Hexagonal Y6Cu6Te2Se from first principles

Y6Cu6Te2Se was derived from Y2Cu2Te (P-6m2; itself a constructed crystal) by replacing 33.3% of the Te by Se in an ordered pattern.

How was it computed?
The geometry is from r2SCAN (VASP, 500 eV cutoff) under symmetry constraints. Values from PBEsol (GPAW) and the machine-learned potential PET-OMAD-S follow a separate relaxation.

Computing times, on virtual CPUs of a shared Intel Xeon server
Method | k-points | One run
r2SCAN (VASP) | 5×5×4 | not given
r2SCAN (GPAW) | 5×5×4 | 13 min on 8 CPUs
PBEsol (GPAW) | 5×5×4 | 4.9 min on 8 CPUs
mBEEF (VASP) | 5×5×4 | not given
PET-OMAD-S | n/a | under 1 s on 1 CPU
One run is the wall time to compute the 15-atom cell from scratch, at fixed geometry with those k-points, plus any analysis of its bands, orbitals and charges, which differs between methods.

The density of states is a broadened average over interpolated bands, and can be 20% or more from the value at the Fermi level itself.

Where are the atoms?
The crystal is hexagonal, P-62m (No. 189), with a = 7.109 Å, c = 7.758 Å. Its sites are Cu 1a (0, 0, 0), 2c (1/3, 2/3, 0), 3f (0, 0.3358, 0); Y 6i (0, 0.6765, 0.238); Se 1b (0, 0, 1/2); Te 2d (1/3, 2/3, 1/2).

What is known of its stability?
At 0 K, PET-OMAD-S finds no imaginary vibration at the zone centre. Its r2SCAN energy of mixing from Y2Cu2Te and Y2Cu2Se in the P-6m2 structure is +6 meV/atom.

What does the calculation predict?
Property | Method and value
Formation energy (eV/atom) | r2SCAN gives −0.838, PBEsol gives −0.751, PET-OMAD-S gives −0.750
Volume per atom (Å³) | r2SCAN gives 22.64, PBEsol gives 21.84, PET-OMAD-S gives 21.91
Bulk modulus (GPa) | PET-OMAD-S gives 72
Density of states within 0.4 eV of E_F (states/eV per atom) | r2SCAN gives 0.60, PBEsol gives 0.65

It has no band gap in r2SCAN, and the states at the Fermi level are mainly Y d and Cu p.